Relaxed structures from a DFT study of an O vacancy holding one H in amorphous InGaZnO4 (cooled at 270 K/ps)

They can include metastable forms and reference structures, such as a clean host or a free molecule. Learned potentials proposed many of the starting structures, and made any amorphous part.

A periodic cell (Ga24HIn24O95Zn24, charge -1), relaxed in HSE06:
168
Lattice="13.0541 0 0 0 13.0541 0 0 0 13.0541" pbc="T T T"
O 11.129 4.33 0.193
O 9.749 2.005 0.304
O 4.327 11.865 0.315
In 4.669 6.955 0.529
O 10.006 11.743 0.562
O 7.2 10.301 0.695
O 9.646 8.214 0.753
O 13.007 2.371 0.987
O 0.279 12.289 0.975
In 2.479 12.803 0.989
Zn 6.758 4.71 1.066
O 2.198 10.115 1.135
Zn 3.885 3.542 1.187
Ga 11.211 2.756 1.281
O 4.714 9.207 1.268
Zn 9.475 0.347 1.388
O 8.8 5.031 1.389
In 9.115 10.099 1.429
Ga 0.433 10.241 1.597
Zn 6.697 1.602 1.695
Zn 0.868 6.917 1.696
O 3.019 1.792 1.788
O 6.101 6.311 1.916
In 5.537 11.072 1.934
O 5.794 3.271 1.991
O 0.562 4.913 1.986
Zn 9.693 6.723 2.028
O 2.847 7.101 1.983
Ga 3.116 8.956 2.241
O 0.189 8.568 2.385
O 5.755 0.088 2.55
O 11.057 0.74 2.56
In 1.404 2.872 2.553
Ga 12.583 12.837 2.619
O 8.298 1.171 2.698
O 3.106 12.216 2.854
O 11.02 3.456 2.988
O 3.207 4.311 2.972
Zn 9.204 4.252 3.137
O 10.042 9.825 3.241
O 13.037 11.12 3.244
O 11.168 6.686 3.347
Zn 4.057 0.763 3.358
Ga 2.951 6.029 3.635
Ga 6.75 6.326 3.602
O 6.788 10.819 3.603
O 0.679 0.749 3.701
Zn 4.968 3.646 3.713
In 12.503 4.976 3.779
O 8.575 6.124 3.759
In 11.852 8.727 3.864
O 3.398 9.325 3.947
Zn 1.691 12.099 4.105
In 9.894 1.502 4.194
In 7.051 12.952 4.22
H 6.036 4.934 4.282
O 1.18 6.259 4.375
O 6.38 7.854 4.473
O 0.823 3.311 4.572
O 9.064 12.544 4.573
O 4.099 2.181 4.709
O 9.053 3.341 4.817
Ga 9.569 10.79 4.751
Ga 6.682 9.601 4.975
In 4.334 7.634 5.136
Zn 12.992 1.675 5.305
In 9.996 6.416 5.285
Zn 2.136 9.733 5.333
O 6.899 1.835 5.401
O 0.349 8.852 5.411
O 5.218 12.762 5.424
O 11.54 5.086 5.626
O 10.804 8.298 5.693
O 11.123 10.947 5.708
O 8.287 9.939 5.8
O 11.183 1.467 5.91
Ga 1.27 7.27 5.917
O 2.279 11.568 5.863
In 2.536 3.014 5.968
O 5.197 9.601 6.057
Ga 5.328 1.375 6.242
Ga 7.849 3.218 6.173
O 3.139 4.969 6.32
O 2.76 8.217 6.449
Zn 4.344 11.388 6.447
Zn 10.788 12.559 6.614
O 6.793 4.588 6.713
Zn 12.078 9.582 6.67
O 1.349 1.32 6.765
Zn 4.94 4.753 6.751
O 8.914 6.858 6.978
Zn 9.303 8.747 6.955
O 9.212 0.404 7.247
O 5.214 6.807 7.178
Zn 1.057 12.39 7.154
O 4.373 2.655 7.256
In 12.505 4.727 7.346
O 0.764 6.443 7.479
Ga 10.289 1.868 7.756
O 8.866 3.13 7.788
O 1.244 3.712 7.848
In 7.151 6.418 7.838
O 12.281 12.463 7.825
O 6.069 0.712 7.941
In 4.835 8.728 8.022
Zn 2.402 5.358 8.1
O 11.619 3.088 8.344
O 4.6 10.823 8.339
Zn 7.758 12.938 8.263
Ga 1.251 2.012 8.538
O 12.58 9.217 8.503
O 6.89 8.437 8.738
O 9.677 9.635 8.688
O 1.818 11.699 8.743
In 4.809 1.729 9.148
O 11.815 5.704 9.12
Zn 12.899 7.278 9.071
O 3.234 8.466 9.253
O 7.337 11.407 9.419
O 10.441 0.964 9.484
O 2.801 1.715 9.516
Ga 8.4 3.709 9.479
Ga 8.011 9.679 9.484
In 1.724 9.814 9.469
O 7.391 5.228 9.56
Ga 11.983 12.989 9.567
Ga 11.232 9.763 9.657
Ga 5.509 11.348 9.798
O 0.427 1.004 9.854
Ga 11.566 4.104 9.947
O 2.945 5.476 9.912
O 7.907 2.136 10.4
In 2.47 12.787 10.365
O 4.727 12.918 10.444
O 11.677 11.347 10.464
O 0.851 8.131 10.552
O 5.134 3.013 10.734
O 9.894 3.791 10.702
Zn 2.785 7.236 10.651
O 12.841 3.631 11.121
O 11.173 8.494 11.067
O 2.285 10.847 11.211
In 9.941 1.685 11.332
In 3.472 4.141 11.336
Zn 7.242 6.099 11.296
O 8.363 9.201 11.277
O 5.482 10.197 11.293
Ga 6.694 2.709 11.675
O 9.189 6.279 11.724
O 11.777 0.66 11.829
In 0.536 1.853 11.994
Ga 9.631 7.997 11.975
Ga 12.815 8.32 12.043
O 2.145 0.595 12.212
Zn 5.244 0.041 12.295
O 7.498 4.241 12.325
O 6.328 7.461 12.278
O 3.339 7.892 12.315
Ga 6.747 9.252 12.272
In 3.615 9.951 12.466
In 11.814 11.774 12.549
O 1.975 3.6 12.619
Ga 9.421 4.699 12.667
O 6.478 1.325 12.827
In 0.139 4.703 12.933
O 0.072 6.786 12.949
O 4.538 4.898 12.974
O 12.568 9.867 13.031

A periodic cell (Ga24HIn24O95Zn24, charge +1), relaxed in r2SCAN:
168
Lattice="13.0541 0 0 0 13.0541 0 0 0 13.0541" pbc="T T T"
O 9.711 1.858 0.302
O 11.102 4.171 0.265
O 4.327 11.805 0.323
In 4.704 6.805 0.546
O 10.098 8.313 0.506
O 9.944 11.638 0.488
O 7.201 10.316 0.608
O 0.039 2.422 1.037
Zn 3.704 3.425 0.989
Zn 6.66 4.597 1.141
O 0.286 12.138 1.088
In 2.478 12.6 1.079
Ga 11.228 2.51 1.239
O 2.175 9.953 1.291
Zn 9.386 0.18 1.366
O 4.743 9.163 1.393
O 8.691 5.1 1.459
In 9.08 9.912 1.464
Ga 0.383 10.098 1.593
Zn 6.62 1.641 1.734
Zn 9.51 6.9 1.718
O 3.051 1.529 1.793
Zn 12.264 6.942 1.799
In 5.633 11.043 1.922
O 2.997 6.955 1.975
O 5.605 3.256 2.1
O 0.355 5.244 2.057
O 5.938 6.121 2.156
Ga 3.164 8.778 2.319
O 5.755 0.062 2.544
O 11.051 0.607 2.506
O 8.32 8.169 2.543
O 12.829 8.586 2.507
O 8.275 1.106 2.684
In 1.411 2.427 2.683
O 2.8 4.12 2.695
Ga 12.553 12.703 2.711
Ga 1.984 5.772 2.88
O 11.057 3.188 2.987
Zn 9.437 4.356 3.04
O 3.164 12.011 2.97
O 10.81 6.131 3.113
Ga 7.115 7.019 3.2
O 10.168 10.312 3.186
Zn 4.077 0.619 3.445
O 0.063 11.054 3.394
Zn 4.598 3.81 3.645
O 6.794 10.838 3.703
O 0.67 0.626 3.807
In 12.382 4.7 3.874
In 9.92 1.552 4.126
H 8.234 6.012 4.111
O 3.313 8.695 4.099
In 11.897 9.424 4.174
Zn 1.746 11.933 4.21
In 7.051 13.021 4.238
O 1.006 6.197 4.442
O 0.789 3.224 4.589
O 6.233 7.802 4.592
O 3.991 2.145 4.701
O 9.107 3.445 4.712
Ga 9.352 10.865 4.71
O 9.052 12.676 4.803
Ga 6.571 9.584 5.047
O 4.041 5.012 5.137
In 9.952 6.398 5.176
In 4.362 7.154 5.218
O 5.208 12.856 5.414
Zn 13.039 1.599 5.472
O 6.964 1.901 5.483
O 10.949 8.161 5.509
O 0.535 9.214 5.636
Zn 2.585 9.64 5.578
O 11.462 5.02 5.687
Ga 1.013 7.422 5.818
O 8.244 9.873 5.798
O 10.985 10.84 5.75
In 2.587 3.205 5.907
O 11.186 1.444 5.967
O 2.456 11.513 5.961
O 5.068 9.665 6.129
Ga 5.313 1.509 6.2
Ga 8.004 3.288 6.154
O 2.771 7.707 6.454
Zn 4.495 11.545 6.614
Zn 10.597 12.54 6.568
O 6.968 4.668 6.672
Zn 5.081 4.679 6.809
Zn 9.6 8.82 6.822
O 1.394 1.382 6.895
O 8.976 6.97 6.908
Zn 12.465 10.272 6.937
O 4.38 2.875 7.22
Zn 1.298 12.509 7.197
In 12.652 4.852 7.322
O 5.159 6.682 7.316
O 9.212 0.446 7.452
O 1.507 3.968 7.527
O 0.625 6.699 7.477
O 12.341 12.237 7.65
Ga 10.449 1.878 7.77
O 9.125 3.226 7.763
In 7.26 6.444 7.84
O 5.881 0.748 7.936
Zn 2.594 6.553 8.144
In 4.909 8.77 8.086
Zn 7.636 0.038 8.318
O 12.132 3.007 8.374
O 4.548 10.838 8.448
Ga 1.156 2.349 8.557
O 12.667 9.308 8.607
O 9.704 9.743 8.596
O 6.912 8.454 8.686
O 1.765 11.618 8.792
In 4.632 1.818 9.143
O 11.788 5.669 9.102
O 3.137 8.306 9.114
Zn 12.724 7.322 9.15
Ga 8.027 9.744 9.391
O 7.285 11.462 9.411
Ga 12.184 12.905 9.414
O 10.761 1.031 9.455
Ga 8.526 3.708 9.471
O 7.504 5.226 9.567
In 1.655 9.717 9.552
Ga 11.211 9.854 9.635
O 2.698 2.376 9.712
O 0.623 0.908 9.798
O 2.903 5.59 9.805
Ga 5.481 11.392 9.896
Ga 11.705 4.076 9.954
O 8.007 2.101 10.368
In 2.396 12.665 10.438
O 11.721 11.413 10.454
O 4.586 12.972 10.453
O 5.249 3.09 10.624
O 0.856 7.989 10.628
O 10.03 3.724 10.655
Zn 2.764 7.186 10.802
O 11.196 8.444 10.861
In 3.414 4.082 11.107
O 12.978 3.649 11.155
O 8.357 9.145 11.163
In 10.06 1.637 11.317
Zn 7.256 6.021 11.337
O 5.447 10.109 11.263
O 2.275 10.724 11.279
Ga 6.74 2.685 11.622
O 9.204 6.228 11.789
Ga 9.675 7.968 11.818
O 11.904 0.723 11.994
In 0.683 1.856 12.004
Ga 12.721 8.267 12.028
Ga 6.775 9.213 12.227
O 2.236 0.517 12.275
Zn 5.02 0.184 12.36
O 7.544 4.178 12.39
O 6.403 7.402 12.368
O 3.406 7.861 12.373
In 3.651 9.895 12.566
In 11.789 11.776 12.583
O 2.064 3.596 12.668
Ga 9.418 4.657 12.758
O 6.328 1.407 12.852
O 4.569 4.8 12.865
O 12.642 9.852 12.95
In 0.154 4.668 13.026
O 12.648 6.715 12.955

A periodic cell (Ga24HIn24O95Zn24, charge +1), relaxed in HSE06:
168
Lattice="13.0541 0 0 0 13.0541 0 0 0 13.0541" pbc="T T T"
O 9.749 1.855 0.292
O 11.093 4.192 0.268
O 4.317 11.817 0.335
In 4.699 6.792 0.522
O 10.092 8.312 0.513
O 9.963 11.632 0.498
O 7.211 10.315 0.617
O 0.029 2.425 1.037
Zn 3.687 3.441 0.979
O 0.279 12.136 1.092
In 2.471 12.622 1.077
Ga 11.226 2.543 1.247
Zn 6.676 4.601 1.168
O 2.171 9.934 1.302
Zn 9.408 0.191 1.365
O 4.742 9.191 1.399
O 8.694 5.103 1.478
In 9.091 9.913 1.461
Ga 0.384 10.104 1.593
Zn 6.612 1.633 1.733
Zn 9.514 6.91 1.75
O 3.028 1.542 1.783
Zn 12.293 6.947 1.798
In 5.644 11.048 1.914
O 0.355 5.24 2.05
O 3.002 6.949 1.961
O 5.606 3.26 2.095
O 5.943 6.145 2.128
Ga 3.175 8.766 2.315
O 11.044 0.606 2.537
O 8.312 8.18 2.536
O 12.798 8.607 2.503
O 5.749 0.057 2.554
O 8.269 1.096 2.682
In 1.398 2.429 2.677
O 2.788 4.116 2.686
Ga 12.547 12.705 2.709
Ga 1.986 5.769 2.865
O 11.059 3.197 2.993
O 3.127 12.041 2.96
Zn 9.447 4.372 3.069
O 10.821 6.137 3.127
Ga 7.104 7.039 3.184
O 10.144 10.311 3.196
Zn 4.066 0.63 3.428
O 0.047 11.058 3.392
Zn 4.581 3.799 3.641
O 6.759 10.846 3.708
O 0.656 0.635 3.799
In 12.388 4.703 3.87
In 9.9 1.539 4.127
H 8.259 6.019 4.105
O 3.313 8.672 4.094
In 11.881 9.433 4.167
Zn 1.727 11.944 4.21
In 7.036 13.019 4.239
O 1.007 6.198 4.418
O 0.79 3.223 4.575
O 6.229 7.804 4.582
O 3.981 2.143 4.701
O 9.11 3.421 4.72
Ga 9.35 10.876 4.722
O 9.025 12.679 4.805
Ga 6.562 9.584 5.039
O 4.059 5.028 5.123
In 9.973 6.415 5.187
In 4.37 7.157 5.225
O 5.221 12.858 5.441
Zn 13.029 1.605 5.465
O 6.961 1.902 5.489
O 10.914 8.195 5.501
O 0.52 9.184 5.624
Zn 2.565 9.62 5.564
O 11.488 5.048 5.683
O 10.987 10.851 5.743
Ga 1.023 7.402 5.806
O 8.228 9.885 5.792
In 2.584 3.167 5.908
O 11.178 1.437 5.973
O 2.438 11.493 5.955
O 5.068 9.648 6.128
Ga 5.327 1.502 6.22
Ga 8.005 3.282 6.157
O 2.773 7.693 6.443
Zn 4.478 11.521 6.599
Zn 10.623 12.538 6.585
O 6.976 4.658 6.686
Zn 5.091 4.669 6.777
Zn 9.555 8.818 6.826
O 1.39 1.372 6.887
O 8.963 6.96 6.9
Zn 12.452 10.243 6.93
O 4.38 2.863 7.211
Zn 1.304 12.499 7.219
In 12.665 4.846 7.318
O 5.174 6.689 7.311
O 9.226 0.417 7.477
O 1.507 3.95 7.498
O 0.635 6.686 7.465
O 12.353 12.219 7.671
Ga 10.437 1.863 7.77
O 9.121 3.207 7.766
In 7.26 6.434 7.842
O 5.894 0.775 7.962
Zn 2.599 6.561 8.147
In 4.925 8.765 8.081
Zn 7.637 0.02 8.329
O 12.158 3.009 8.371
O 4.582 10.822 8.441
Ga 1.155 2.34 8.546
O 12.667 9.309 8.614
O 9.699 9.729 8.612
O 6.915 8.447 8.693
O 1.806 11.608 8.803
In 4.629 1.828 9.147
O 11.816 5.661 9.092
Zn 12.737 7.323 9.136
O 3.144 8.318 9.099
Ga 8.025 9.736 9.408
O 7.283 11.45 9.429
Ga 12.184 12.908 9.428
O 10.775 1.047 9.456
Ga 8.535 3.708 9.472
O 7.517 5.227 9.563
In 1.667 9.718 9.557
Ga 11.211 9.85 9.639
O 2.701 2.391 9.691
O 0.638 0.895 9.785
O 2.915 5.602 9.816
Ga 11.717 4.071 9.94
Ga 5.477 11.383 9.901
O 8.021 2.12 10.39
O 11.711 11.411 10.455
In 2.394 12.652 10.454
O 4.574 12.962 10.451
O 5.239 3.076 10.641
O 10.046 3.722 10.63
O 0.859 8.002 10.622
Zn 2.772 7.209 10.797
O 11.196 8.449 10.874
In 3.403 4.082 11.096
O 12.949 3.636 11.174
O 8.352 9.137 11.175
In 10.081 1.659 11.313
Zn 7.263 6.024 11.335
O 5.449 10.131 11.292
O 2.292 10.714 11.278
Ga 6.742 2.689 11.629
O 9.203 6.233 11.798
Ga 9.678 7.971 11.827
O 11.911 0.703 11.961
In 0.668 1.856 12.007
Ga 12.729 8.273 12.025
Ga 6.771 9.214 12.239
Zn 5.047 0.162 12.348
O 2.194 0.505 12.273
O 7.545 4.181 12.404
O 6.392 7.406 12.358
O 3.428 7.879 12.369
O 2.043 3.601 12.644
In 3.649 9.904 12.586
In 11.788 11.771 12.579
O 6.342 1.398 12.845
Ga 9.407 4.679 12.783
O 4.533 4.807 12.844
O 12.653 9.857 12.945
In 0.147 4.673 13.018
O 12.68 6.72 12.951

A periodic cell (Ga24HIn24O95Zn24, charge +1), relaxed in r2SCAN:
168
Lattice="13.0541 0 0 0 13.0541 0 0 0 13.0541" pbc="T T T"
O 11.208 4.263 0.149
O 9.775 1.949 0.255
O 4.322 11.84 0.306
O 10.01 11.772 0.418
In 4.747 6.843 0.463
O 7.189 10.301 0.648
O 9.609 8.186 0.72
O 0.04 2.398 1.039
Zn 3.796 3.486 1.036
Zn 6.744 4.602 1.01
O 0.339 12.18 1.08
In 2.505 12.693 1.055
Ga 11.251 2.686 1.189
Zn 9.436 0.313 1.34
O 8.783 4.882 1.337
O 4.737 9.206 1.346
O 2.188 9.95 1.278
In 9.138 10.125 1.323
Ga 0.416 10.142 1.624
Zn 6.635 1.693 1.747
O 6.33 6.362 1.744
O 3.083 1.597 1.775
Zn 12.299 6.978 1.798
In 5.574 11.073 1.947
O 5.655 3.335 2.047
O 0.451 5.205 2.009
Zn 9.297 6.71 1.96
O 3.122 6.934 2.003
Ga 3.184 8.77 2.297
O 5.772 0.096 2.535
O 12.891 8.62 2.519
O 11.052 0.551 2.557
In 1.443 2.522 2.65
O 8.295 1.155 2.669
Ga 12.615 12.763 2.701
O 2.917 4.154 2.765
O 10.999 3.246 2.946
Ga 2.033 5.779 2.871
O 3.207 12.061 2.931
Zn 9.22 4.247 3.097
O 10.991 6.298 3.069
O 9.974 10.006 3.193
Zn 4.093 0.701 3.429
O 0.05 11.087 3.385
Ga 6.563 6.149 3.556
O 8.45 6.115 3.721
O 6.774 10.813 3.69
O 0.746 0.667 3.776
Zn 4.756 3.981 3.75
In 12.355 4.746 3.804
In 9.966 1.509 4.113
O 3.261 8.715 4.086
In 11.898 9.401 4.158
Zn 1.794 11.968 4.179
In 7.038 13.007 4.23
O 1.017 6.226 4.4
O 6.18 7.761 4.472
O 0.772 3.265 4.559
O 4.05 2.225 4.704
Ga 9.313 10.81 4.702
O 9.034 12.618 4.729
O 9.129 3.329 4.781
Ga 6.56 9.502 4.99
In 9.991 6.457 5.132
In 4.314 7.169 5.209
Zn 0.026 1.617 5.441
O 3.831 5.028 5.383
O 5.165 12.856 5.38
O 6.918 1.852 5.46
H 6.763 4.987 5.566
O 11.454 5.039 5.64
O 10.966 8.208 5.587
O 0.513 9.2 5.644
Zn 2.53 9.65 5.564
O 10.983 10.864 5.656
Ga 1.021 7.41 5.8
O 8.214 9.815 5.796
O 11.232 1.423 5.937
In 2.566 3.293 5.868
O 2.457 11.516 5.934
O 5.082 9.621 6.117
Ga 5.254 1.511 6.176
Ga 8.021 3.109 6.182
O 6.916 4.639 6.481
O 2.769 7.754 6.479
Zn 10.626 12.561 6.503
Zn 4.5 11.516 6.564
O 1.44 1.353 6.853
O 8.966 6.939 6.901
Zn 9.563 8.799 6.859
Zn 12.383 10.214 6.923
Zn 4.912 4.741 7.032
Zn 1.279 12.482 7.161
O 9.195 0.499 7.324
O 4.393 2.883 7.273
In 12.591 4.829 7.302
O 0.632 6.655 7.448
O 5.215 6.676 7.366
O 1.422 3.9 7.563
O 12.33 12.192 7.617
Ga 10.438 1.897 7.749
O 9.012 3.197 7.779
O 5.903 0.73 7.895
In 7.279 6.536 7.89
Zn 2.561 6.577 8.144
In 4.901 8.792 8.088
Zn 7.67 0.043 8.275
O 11.892 3.059 8.328
O 4.562 10.857 8.421
Ga 1.282 2.284 8.531
O 12.624 9.285 8.619
O 9.705 9.744 8.622
O 6.912 8.505 8.73
O 1.771 11.642 8.781
In 4.691 1.783 9.146
O 11.766 5.704 9.092
Zn 12.745 7.318 9.111
O 3.13 8.328 9.12
O 10.695 0.945 9.41
Ga 8.04 9.786 9.434
O 7.307 11.502 9.408
Ga 12.181 12.898 9.365
Ga 8.489 3.687 9.499
O 7.446 5.191 9.487
In 1.642 9.747 9.545
O 0.599 0.94 9.722
O 2.752 2.306 9.729
Ga 11.197 9.839 9.688
O 2.947 5.596 9.778
Ga 11.672 4.102 9.933
Ga 5.493 11.42 9.866
O 8.013 2.051 10.348
O 11.787 11.408 10.443
In 2.398 12.709 10.421
O 4.603 12.982 10.452
O 5.271 3.08 10.613
O 0.843 8.015 10.611
O 10.004 3.729 10.673
Zn 2.789 7.193 10.786
O 11.133 8.533 11.026
O 13.016 3.7 11.067
In 3.439 4.077 11.099
O 8.38 9.232 11.218
In 10.07 1.604 11.277
Zn 7.242 6.024 11.279
O 5.443 10.183 11.27
O 2.236 10.762 11.278
Ga 6.753 2.657 11.608
O 9.206 6.233 11.692
O 11.938 0.755 11.919
Ga 9.601 7.967 11.929
In 0.679 1.928 11.997
Ga 12.752 8.333 12.029
O 6.325 7.458 12.143
O 2.197 0.557 12.245
O 7.558 4.198 12.238
Ga 6.755 9.248 12.213
Zn 5.106 0.158 12.347
O 3.351 7.887 12.378
In 11.901 11.836 12.549
Ga 9.478 4.642 12.635
In 3.625 9.929 12.556
O 2.06 3.64 12.652
O 4.566 4.822 12.817
O 6.403 1.381 12.851
In 0.225 4.772 12.944
O 12.682 6.796 12.968
O 12.576 9.875 13.023

A periodic cell (Ga24HIn24O95Zn24, charge +1), relaxed in HSE06:
168
Lattice="13.0541 0 0 0 13.0541 0 0 0 13.0541" pbc="T T T"
O 9.821 1.947 0.248
O 11.206 4.294 0.152
O 4.311 11.854 0.321
O 10.033 11.763 0.422
In 4.758 6.83 0.454
O 9.598 8.198 0.724
O 7.202 10.305 0.662
O 0.034 2.397 1.04
Zn 6.772 4.605 1.036
Zn 3.82 3.497 1.052
O 0.337 12.179 1.085
In 2.5 12.723 1.052
Ga 11.258 2.729 1.19
Zn 9.474 0.322 1.342
O 8.795 4.878 1.341
O 2.184 9.921 1.293
In 9.149 10.133 1.322
O 4.738 9.233 1.36
Ga 0.419 10.146 1.624
Zn 6.647 1.672 1.735
O 6.334 6.369 1.739
O 3.064 1.62 1.762
Zn 12.3 6.974 1.798
In 5.582 11.081 1.944
O 5.669 3.318 2.017
O 0.453 5.195 1.998
Zn 9.276 6.714 1.966
O 3.122 6.927 1.977
Ga 3.198 8.753 2.298
O 5.768 0.092 2.546
O 12.825 8.645 2.499
O 11.045 0.521 2.603
In 1.434 2.536 2.641
O 8.299 1.136 2.666
Ga 12.618 12.761 2.705
O 2.924 4.158 2.771
Ga 2.036 5.776 2.851
O 3.179 12.103 2.921
O 11.014 3.246 2.952
Zn 9.254 4.264 3.113
O 10.982 6.278 3.061
O 9.953 10.034 3.195
Zn 4.087 0.733 3.412
O 0.051 11.087 3.386
Ga 6.542 6.134 3.559
O 8.442 6.113 3.73
O 6.731 10.816 3.7
O 0.74 0.681 3.766
Zn 4.789 4.011 3.754
In 12.362 4.754 3.8
In 9.946 1.486 4.12
O 3.253 8.676 4.084
In 11.877 9.417 4.151
Zn 1.787 11.984 4.18
In 7.015 13.002 4.237
O 1.014 6.234 4.368
O 0.778 3.271 4.546
O 6.162 7.751 4.474
O 4.057 2.25 4.706
Ga 9.304 10.819 4.714
O 8.994 12.616 4.742
O 9.132 3.304 4.783
Ga 6.545 9.491 4.98
In 9.988 6.465 5.127
In 4.313 7.158 5.227
Zn 0.027 1.623 5.436
O 5.161 12.865 5.402
O 6.912 1.846 5.461
O 3.764 5.054 5.454
Zn 2.506 9.624 5.549
H 6.739 4.972 5.562
O 11.475 5.08 5.631
O 10.917 8.231 5.554
O 0.488 9.164 5.633
O 10.978 10.869 5.655
Ga 1.028 7.386 5.789
O 8.196 9.813 5.783
O 11.228 1.414 5.934
In 2.564 3.301 5.852
O 2.441 11.487 5.927
O 5.08 9.609 6.119
Ga 5.253 1.516 6.183
Ga 8.009 3.109 6.171
O 6.907 4.634 6.472
O 2.763 7.753 6.475
Zn 10.66 12.561 6.519
Zn 4.485 11.496 6.55
O 1.456 1.326 6.834
O 8.954 6.923 6.893
Zn 9.526 8.792 6.855
Zn 12.376 10.191 6.918
Zn 4.914 4.731 7.026
Zn 1.289 12.462 7.181
O 9.216 0.469 7.348
O 4.388 2.87 7.28
In 12.578 4.822 7.306
O 0.644 6.629 7.435
O 5.228 6.681 7.375
O 1.388 3.853 7.542
O 12.345 12.173 7.636
Ga 10.415 1.896 7.747
O 8.966 3.169 7.781
O 5.92 0.75 7.909
In 7.279 6.534 7.89
Zn 2.567 6.586 8.147
In 4.917 8.791 8.083
Zn 7.673 0.027 8.276
O 11.813 3.097 8.309
O 4.593 10.843 8.419
Ga 1.34 2.246 8.507
O 12.63 9.287 8.626
O 9.706 9.724 8.633
O 6.918 8.499 8.733
O 1.809 11.633 8.799
O 11.787 5.711 9.093
Zn 12.766 7.323 9.098
O 3.141 8.339 9.108
In 4.715 1.786 9.155
O 10.706 0.962 9.417
Ga 8.044 9.777 9.443
O 7.308 11.488 9.416
Ga 12.181 12.907 9.375
Ga 8.483 3.686 9.501
O 7.452 5.197 9.481
In 1.663 9.749 9.559
O 0.613 0.938 9.694
O 2.78 2.292 9.718
Ga 11.202 9.838 9.691
O 2.961 5.6 9.786
Ga 11.654 4.109 9.921
Ga 5.497 11.409 9.871
O 8.024 2.066 10.369
O 11.779 11.41 10.441
In 2.406 12.703 10.436
O 4.603 12.972 10.448
O 5.269 3.07 10.633
O 0.855 8.028 10.608
O 9.993 3.744 10.675
Zn 2.811 7.212 10.782
O 11.137 8.543 11.04
O 12.965 3.685 11.078
In 3.436 4.078 11.096
O 8.376 9.232 11.226
In 10.093 1.625 11.274
Zn 7.251 6.03 11.279
O 5.453 10.208 11.302
O 2.268 10.757 11.28
Ga 6.76 2.66 11.621
O 9.208 6.248 11.7
O 11.952 0.738 11.889
Ga 9.604 7.979 11.936
In 0.664 1.937 11.999
Ga 12.762 8.339 12.026
O 6.332 7.466 12.147
O 2.156 0.55 12.24
O 7.557 4.204 12.246
Ga 6.757 9.253 12.228
Zn 5.136 0.128 12.335
O 3.397 7.901 12.369
In 11.908 11.834 12.544
O 2.027 3.65 12.611
Ga 9.476 4.66 12.635
In 3.627 9.935 12.583
O 6.427 1.359 12.837
O 4.527 4.831 12.805
In 0.219 4.784 12.925
O 12.713 6.805 12.965
O 12.61 9.889 13.003
